Relaxed structures: Fm-3m Pd(100) on P-42m AgIn5Se8(001)

18 cells of Pd(100) on 4 of AgIn5Se8(001), with [010] along [010]; the film is strained by −0.6% and −0.6% in the plane and +1.1% along its normal. The learned potential PET-MAD placed the film on the substrate, for up to three pairs of terminations. DFT then relaxed up to 6 Å on each side of the interface, with the rest of the substrate held and the rest of the film rigid, and the same atoms of each slab alone.

The interface (Ag8In40Pd108Se64), relaxed in r2SCAN+rVV10:
220
Lattice="0 11.6184 0 -11.6184 0 0 0 0 46.08" pbc="T T F"
Ag -0.003 0.003 6.77
Ag -0.003 5.813 6.77
Se -7.252 1.457 6.908
Se -4.375 4.37 6.903
Se -7.252 7.266 6.908
Se -4.375 10.179 6.903
Se -1.731 1.735 6.967
Se -9.887 4.085 6.966
Se -1.731 7.544 6.967
Se -9.887 9.894 6.966
In -5.807 2.91 8.409
In -5.807 8.72 8.409
In -8.605 0.021 8.465
In -11.617 2.909 8.512
In -8.605 5.831 8.465
In -3.013 5.795 8.462
In -11.617 8.718 8.512
In -3.013 11.604 8.462
Se -10.284 1.287 10.141
Se -1.339 4.527 10.14
Se -10.284 7.096 10.141
Se -1.339 10.336 10.14
Se -4.516 1.35 10.162
Se -7.105 4.465 10.164
Se -4.516 7.16 10.162
Se -7.105 10.274 10.164
In -8.714 2.905 11.474
In -2.905 2.905 11.474
In -8.714 8.714 11.474
In -2.905 8.714 11.474
Se -7.115 1.306 12.781
Se -1.306 1.306 12.781
Se -10.313 4.504 12.781
Se -4.504 4.504 12.781
Se -7.115 7.115 12.781
Se -1.306 7.115 12.781
Se -10.313 10.313 12.781
Se -4.504 10.313 12.781
In -8.714 0 14.462
In -2.905 0 14.462
In -5.809 2.905 14.462
In 0 2.905 14.462
In -8.714 5.809 14.462
In -2.905 5.809 14.462
In -5.809 8.714 14.462
In 0 8.714 14.462
Se -10.017 1.601 15.977
Se -4.208 1.601 15.977
Se -7.41 4.208 15.977
Se -1.601 4.208 15.977
Se -10.017 7.41 15.977
Se -4.208 7.41 15.977
Se -7.41 10.017 15.977
Se -1.601 10.017 15.977
Ag -5.809 0 17.34
Ag 0 0 17.34
Ag -5.809 5.809 17.34
Ag 0 5.809 17.34
Se -7.41 1.601 18.704
Se -1.601 1.601 18.704
Se -10.017 4.208 18.704
Se -4.208 4.208 18.704
Se -7.41 7.41 18.704
Se -1.601 7.41 18.704
Se -10.017 10.017 18.704
Se -4.208 10.017 18.704
In -8.714 0 20.219
In -2.905 0 20.219
In -5.809 2.905 20.219
In 0 2.905 20.219
In -8.714 5.809 20.219
In -2.905 5.809 20.219
In -5.809 8.714 20.219
In 0 8.714 20.219
Se -10.313 1.306 21.9
Se -4.504 1.306 21.9
Se -7.115 4.504 21.9
Se -1.306 4.504 21.9
Se -10.313 7.115 21.9
Se -4.504 7.115 21.9
Se -7.115 10.313 21.9
Se -1.306 10.313 21.9
In -8.714 2.905 23.207
In -2.905 2.905 23.207
In -8.714 8.714 23.207
In -2.905 8.714 23.207
Se -7.094 1.196 24.253
Se -10.347 10.345 24.321
Se -4.362 10.496 24.287
Se -1.165 1.621 24.561
Se -4.545 4.475 24.629
Se -1.38 7.074 24.633
Se -7.163 7.221 24.674
Se -9.727 4.43 25.233
In -6.118 9.286 25.838
In -5.518 2.487 25.928
In -2.545 11.607 25.902
In -8.634 11.543 25.97
In -11.32 8.649 26.066
In -7.983 5.788 26.95
In -2.312 6.329 27.042
Se -10.82 0.725 27.148
Ag -5.069 5.079 27.311
In -10.832 3.328 27.423
Se -2.128 3.646 27.401
Se -4.518 7.847 27.475
Se -1.629 9.765 27.498
Se -4.391 0.719 27.605
Ag -6.796 10.95 27.744
Se -10.998 6.644 27.867
Se -7.147 2.812 28.097
Se -8.833 9 28.129
Pd -7.001 4.916 29.332
Pd -8.921 6.84 29.311
Pd -3.107 4.908 29.359
Pd -1.252 6.883 29.444
Pd -3.143 8.843 29.37
Pd -10.827 1.014 29.536
Pd -1.092 2.944 29.499
Pd -5.01 2.995 29.475
Pd -10.875 8.822 29.516
Pd -2.989 1.109 29.575
Pd -9.055 2.971 29.564
Pd -10.893 4.894 29.589
Pd -5.093 6.799 29.55
Pd -6.893 8.816 29.591
Pd -1.114 10.82 29.602
Pd -6.978 1.063 29.745
Pd -8.916 10.825 29.674
Pd -4.954 10.807 29.65
Pd -3.078 6.854 31.447
Pd -1.17 1.068 31.545
Pd -3.109 3.041 31.495
Pd -6.988 3.07 31.545
Pd -5.024 4.942 31.481
Pd -1.202 4.93 31.513
Pd -8.918 4.966 31.496
Pd -7.009 6.809 31.473
Pd -10.86 6.866 31.507
Pd -8.898 8.764 31.547
Pd -5.013 8.786 31.5
Pd -1.192 8.78 31.482
Pd -8.957 1.058 31.613
Pd -4.991 1.106 31.598
Pd -10.867 3.003 31.554
Pd -10.873 10.712 31.591
Pd -3.077 10.724 31.57
Pd -6.943 10.753 31.595
Pd -10.867 1.062 33.517
Pd -6.971 1.085 33.505
Pd -3.089 1.08 33.513
Pd -8.916 3.025 33.509
Pd -5.035 3.03 33.502
Pd -1.173 3.013 33.502
Pd -10.854 4.944 33.491
Pd -3.107 4.949 33.493
Pd -6.968 4.955 33.497
Pd -8.91 6.86 33.499
Pd -5.031 6.858 33.464
Pd -1.174 6.866 33.482
Pd -10.855 8.778 33.498
Pd -6.955 8.77 33.488
Pd -3.105 8.773 33.497
Pd -8.905 10.718 33.517
Pd -5.025 10.727 33.509
Pd -1.173 10.719 33.512
Pd -8.911 1.06 35.457
Pd -5.038 1.06 35.457
Pd -1.165 1.06 35.457
Pd -10.847 2.997 35.457
Pd -6.974 2.997 35.457
Pd -3.101 2.997 35.457
Pd -8.911 4.933 35.457
Pd -5.038 4.933 35.457
Pd -1.165 4.933 35.457
Pd -10.847 6.869 35.457
Pd -6.974 6.869 35.457
Pd -3.101 6.869 35.457
Pd -8.911 8.806 35.457
Pd -5.038 8.806 35.457
Pd -1.165 8.806 35.457
Pd -10.847 10.742 35.457
Pd -6.974 10.742 35.457
Pd -3.101 10.742 35.457
Pd -10.847 1.059 37.409
Pd -6.975 1.059 37.409
Pd -3.102 1.059 37.409
Pd -8.911 2.995 37.409
Pd -5.038 2.995 37.409
Pd -1.165 2.995 37.409
Pd -10.847 4.932 37.409
Pd -6.975 4.932 37.409
Pd -3.102 4.932 37.409
Pd -8.911 6.868 37.409
Pd -5.038 6.868 37.409
Pd -1.165 6.868 37.409
Pd -10.847 8.805 37.409
Pd -6.975 8.805 37.409
Pd -3.102 8.805 37.409
Pd -8.911 10.741 37.409
Pd -5.038 10.741 37.409
Pd -1.165 10.741 37.409
Pd -8.912 1.058 39.348
Pd -5.039 1.058 39.348
Pd -1.166 1.058 39.348
Pd -10.848 2.995 39.348
Pd -6.975 2.995 39.348
Pd -3.102 2.995 39.348
Pd -8.912 4.931 39.348
Pd -5.039 4.931 39.348
Pd -1.166 4.931 39.348
Pd -10.848 6.868 39.348
Pd -6.975 6.868 39.348
Pd -3.102 6.868 39.348
Pd -8.912 8.804 39.348
Pd -5.039 8.804 39.348
Pd -1.166 8.804 39.348
Pd -10.848 10.74 39.348
Pd -6.975 10.74 39.348
Pd -3.102 10.74 39.348

The strained slab of Fm-3m Pd(100) alone (Pd108), relaxed in r2SCAN+rVV10:
108
Lattice="0 11.6184 0 -11.6184 0 0 0 0 23.04" pbc="T T F"
Pd -10.836 1.055 6.654
Pd -6.968 1.056 6.656
Pd -3.093 1.06 6.655
Pd -8.901 2.993 6.655
Pd -5.03 2.99 6.656
Pd -1.153 2.992 6.656
Pd -10.843 4.924 6.657
Pd -6.963 4.928 6.657
Pd -3.093 4.926 6.657
Pd -8.906 6.863 6.657
Pd -5.026 6.864 6.656
Pd -1.157 6.865 6.656
Pd -10.839 8.8 6.654
Pd -6.967 8.798 6.656
Pd -3.092 8.803 6.656
Pd -8.902 10.735 6.653
Pd -5.031 10.739 6.655
Pd -1.157 10.741 6.656
Pd -8.903 1.054 8.595
Pd -5.031 1.056 8.594
Pd -1.156 1.052 8.595
Pd -10.839 2.988 8.596
Pd -6.967 2.991 8.596
Pd -3.092 2.99 8.596
Pd -8.904 4.926 8.594
Pd -5.029 4.927 8.596
Pd -1.157 4.927 8.596
Pd -10.84 6.864 8.595
Pd -6.966 6.864 8.595
Pd -3.092 6.864 8.595
Pd -8.902 8.801 8.595
Pd -5.03 8.801 8.593
Pd -1.158 8.802 8.595
Pd -10.838 10.736 8.594
Pd -6.967 10.737 8.594
Pd -3.096 10.739 8.594
Pd -10.839 1.052 10.548
Pd -6.966 1.055 10.547
Pd -3.093 1.054 10.547
Pd -8.905 2.991 10.548
Pd -5.03 2.991 10.547
Pd -1.156 2.99 10.547
Pd -10.84 4.928 10.547
Pd -6.968 4.927 10.546
Pd -3.093 4.927 10.547
Pd -8.902 6.863 10.546
Pd -5.03 6.863 10.546
Pd -1.157 6.865 10.547
Pd -10.839 8.801 10.547
Pd -6.966 8.8 10.547
Pd -3.096 8.8 10.546
Pd -8.902 10.736 10.548
Pd -5.03 10.737 10.546
Pd -1.158 10.735 10.547
Pd -8.902 1.054 12.496
Pd -5.029 1.054 12.496
Pd -1.156 1.054 12.496
Pd -10.838 2.991 12.496
Pd -6.966 2.991 12.496
Pd -3.093 2.991 12.496
Pd -8.902 4.927 12.496
Pd -5.029 4.927 12.496
Pd -1.156 4.927 12.496
Pd -10.838 6.864 12.496
Pd -6.966 6.864 12.496
Pd -3.093 6.864 12.496
Pd -8.902 8.8 12.496
Pd -5.029 8.8 12.496
Pd -1.156 8.8 12.496
Pd -10.838 10.736 12.496
Pd -6.966 10.736 12.496
Pd -3.093 10.736 12.496
Pd -10.839 1.053 14.448
Pd -6.966 1.053 14.448
Pd -3.093 1.053 14.448
Pd -8.902 2.99 14.448
Pd -5.03 2.99 14.448
Pd -1.157 2.99 14.448
Pd -10.839 4.926 14.448
Pd -6.966 4.926 14.448
Pd -3.093 4.926 14.448
Pd -8.902 6.862 14.448
Pd -5.03 6.862 14.448
Pd -1.157 6.862 14.448
Pd -10.839 8.799 14.448
Pd -6.966 8.799 14.448
Pd -3.093 8.799 14.448
Pd -8.902 10.735 14.448
Pd -5.03 10.735 14.448
Pd -1.157 10.735 14.448
Pd -8.903 1.053 16.387
Pd -5.03 1.053 16.387
Pd -1.157 1.053 16.387
Pd -10.839 2.989 16.387
Pd -6.967 2.989 16.387
Pd -3.094 2.989 16.387
Pd -8.903 4.926 16.387
Pd -5.03 4.926 16.387
Pd -1.157 4.926 16.387
Pd -10.839 6.862 16.387
Pd -6.967 6.862 16.387
Pd -3.094 6.862 16.387
Pd -8.903 8.798 16.387
Pd -5.03 8.798 16.387
Pd -1.157 8.798 16.387
Pd -10.839 10.735 16.387
Pd -6.967 10.735 16.387
Pd -3.094 10.735 16.387
